Relaxed surfaces of ScInSe2 (P63/mmc)

Miller indices refer to the conventional cell with roughly a = 3.9 Å, c = 15.4 Å. A slab's termination, or an adsorbate's site, needn't be the most stable one. Unless it was free, the lattice is the bulk crystal's, which may come from another functional.

A (0001) slab (4 In, 4 Sc and 8 Se atoms), relaxed in r2SCAN:
16
Lattice="3.9051 0 0 0 6.7639 0 0 0 30.2808" pbc="T T F"
In 1.953 1.067 7.725
Se 0 2.243 9.609
Se 1.953 5.649 9.637
Sc 0 6.746 11.126
Sc 1.953 3.417 11.173
Se 1.953 1.153 12.681
Se 0 4.502 12.673
In 0 2.279 14.682
In 1.953 5.661 15.599
Se 1.953 1.12 17.608
Se 0 4.535 17.6
Sc 0 0.035 19.108
Sc 1.953 3.364 19.155
Se 0 2.267 20.643
Se 1.953 5.625 20.672
In 0 4.449 22.556

A (0001) slab (2 In, 2 Sc and 4 Se atoms), relaxed in r2SCAN with the first 3 atoms held:
8
Lattice="3.9051 0 0 -1.9526 3.3819 0 0 0 27.9639" pbc="T T F"
In 1.953 1.127 12.823
Se 0 2.255 15.14
Sc 0 0 16.669
Se 1.953 1.127 7.851
Sc 0 0 9.172
Se 0 2.255 10.903
Se 1.953 1.127 18.291
In 0 2.255 20.371
